Relaxed point defects in Ti2Fe3Ge (P63/mmc)

Each is one defect in a periodic cell, named by the atoms that it adds and removes. Nearby atoms may have rearranged, and its site needn't be the most stable one. Unless it was free, the lattice is the bulk crystal's, which may come from another functional.

One Ti vacancy (Fe24Ge8Ti15, net moment 35.5 μB), relaxed in r2SCAN:
47
Lattice="-4.8242 0 7.9815 -4.8242 0 -7.9815 4.8242 -8.3557 0" pbc="T T T"
Ge -4.825 -0.005 -7.969
Fe -1.241 -7.648 -5.987
Fe -2.365 -5.597 -5.987
Fe -3.638 -3.47 -5.983
Fe -4.824 -1.444 -5.981
Ti 0.027 -5.613 -4.537
Ti -2.429 -1.348 -4.475
Ge -2.349 -4.141 -4.043
Ge -4.829 -0.01 -3.986
Ti -2.406 -6.963 -3.468
Ti -4.816 -2.789 -3.466
Fe 0.006 -6.92 -1.99
Fe -3.638 -4.899 -2.013
Fe -1.162 -4.896 -2.002
Fe 1.187 -4.899 -1.96
Fe -2.405 -2.75 -1.997
Fe -6.067 -0.716 -1.994
Fe -3.577 -0.723 -1.987
Fe -1.241 -0.714 -1.972
Ti -2.446 -6.933 -0.494
Ti 2.471 -6.929 -0.477
Ti -4.796 -2.831 -0.515
Ti 0.012 -2.795 -0.504
Ge -2.42 -4.188 0.007
Ge -4.822 -0.009 0.006
Ge -7.153 -4.147 0.072
Fe -4.774 -5.633 0.496
Ti 0.021 -5.566 0.504
Ti -7.245 -1.355 0.499
Ti -2.424 -1.408 0.516
Fe -3.584 -7.638 1.995
Fe -1.239 -7.645 2.003
Fe 1.245 -7.638 2.003
Fe -2.415 -5.619 1.994
Fe -3.795 -3.549 1.984
Fe -1.173 -3.467 1.999
Fe -4.919 -1.51 2.004
Ti 0.013 -5.56 3.487
Ti -2.422 -1.41 3.482
Ge -2.417 -4.181 3.997
Ge -4.824 -0.007 4
Ti -2.406 -6.959 4.531
Ti -4.8 -2.778 4.544
Fe 0.008 -6.919 6.001
Fe -1.162 -4.898 6.009
Fe -2.405 -2.752 6.009
Fe -3.578 -0.723 6.001

One Fe vacancy (Fe23Ge8Ti16, net moment 30.8 μB), relaxed in r2SCAN:
47
Lattice="-4.8242 0 7.9815 -4.8242 0 -7.9815 4.8242 -8.3557 0" pbc="T T T"
Ge -4.821 0.001 -7.975
Fe -1.242 -7.636 -5.986
Fe -2.412 -5.609 -5.986
Fe -3.654 -3.456 -5.986
Fe -4.824 -1.435 -5.986
Ti -0.048 -5.579 -4.483
Ti -2.412 -1.38 -4.503
Ge -2.412 -4.167 -3.985
Ge -4.821 0.001 -3.997
Ti -2.412 -6.98 -3.473
Ti -4.83 -2.791 -3.476
Fe 0 -6.928 -1.995
Fe -3.655 -4.898 -1.985
Fe -1.17 -4.898 -1.985
Fe 1.17 -4.898 -2.005
Fe -2.412 -2.753 -1.979
Fe -6.065 -0.724 -1.996
Fe -3.583 -0.724 -1.995
Fe -1.241 -0.724 -1.995
Ti -2.412 -6.99 -0.531
Ti 2.412 -6.98 -0.518
Ti -4.818 -2.791 -0.515
Ti -0.006 -2.791 -0.515
Ge -7.236 -4.167 -0.005
Ge -4.827 0.001 0.007
Ge -2.412 -4.249 0.056
Ti -4.872 -5.579 0.492
Ti 0.048 -5.579 0.492
Ti -7.236 -1.38 0.513
Ti -2.412 -1.409 0.503
Fe 1.242 -7.636 1.995
Fe -3.57 -7.517 1.995
Fe -1.254 -7.517 1.995
Fe -5.994 -3.456 1.995
Fe -3.646 -3.472 1.995
Fe -1.179 -3.472 1.995
Fe -4.825 -1.435 1.995
Ti 0.048 -5.579 3.498
Ti -2.412 -1.409 3.488
Ge -2.412 -4.249 3.935
Ge -4.827 0.001 3.984
Ti -2.412 -6.99 4.522
Ti -4.818 -2.791 4.506
Fe 0 -6.928 5.986
Fe -1.17 -4.898 5.976
Fe -2.412 -2.753 5.97
Fe -3.583 -0.724 5.986

One Ge vacancy (Fe24Ge7Ti16, net moment 33 μB), relaxed in r2SCAN:
47
Lattice="-4.8242 0 7.9815 -4.8242 0 -7.9815 4.8242 -8.3557 0" pbc="T T T"
Fe -1.222 -7.653 -6.14
Fe -4.824 -1.412 -6.134
Fe -2.403 -5.618 -5.987
Fe -3.652 -3.455 -5.985
Ti 0 -5.574 -4.527
Ti -2.415 -1.39 -4.517
Ge 0 -8.353 -4.065
Ge -2.41 -4.178 -3.991
Ti -2.415 -6.965 -3.464
Ti -4.824 -2.783 -3.493
Fe 0 -6.925 -2.016
Fe -3.652 -4.901 -1.996
Fe -1.168 -4.896 -1.995
Fe 1.168 -4.896 -1.995
Fe -2.403 -2.738 -1.994
Fe -6.068 -0.709 -2.017
Fe -3.58 -0.709 -2.017
Fe -1.222 -0.703 -1.841
Ti -2.389 -6.951 -0.501
Ti 2.389 -6.951 -0.501
Ti -4.824 -2.784 -0.524
Ti 0 -2.809 -0.491
Ge -2.412 -4.178 0
Ge 2.412 -4.178 0
Ge -4.824 0 0
Ti 0 -5.572 0.524
Ti -4.824 -5.547 0.491
Ti -7.213 -1.404 0.501
Ti -2.436 -1.404 0.501
Fe -3.602 -7.653 1.841
Fe -1.244 -7.647 2.017
Fe 1.244 -7.647 2.017
Fe -2.421 -5.618 1.994
Fe -5.992 -3.46 1.995
Fe -3.657 -3.46 1.995
Fe -1.172 -3.455 1.996
Fe -4.824 -1.43 2.016
Ti 0 -5.572 3.493
Ti -2.41 -1.39 3.464
Ge -2.414 -4.178 3.991
Ge -4.824 -0.003 4.065
Ti -2.41 -6.965 4.517
Ti -4.824 -2.782 4.527
Fe -1.172 -4.901 5.985
Fe -2.421 -2.738 5.987
Fe 0 -6.944 6.134
Fe -3.602 -0.703 6.14
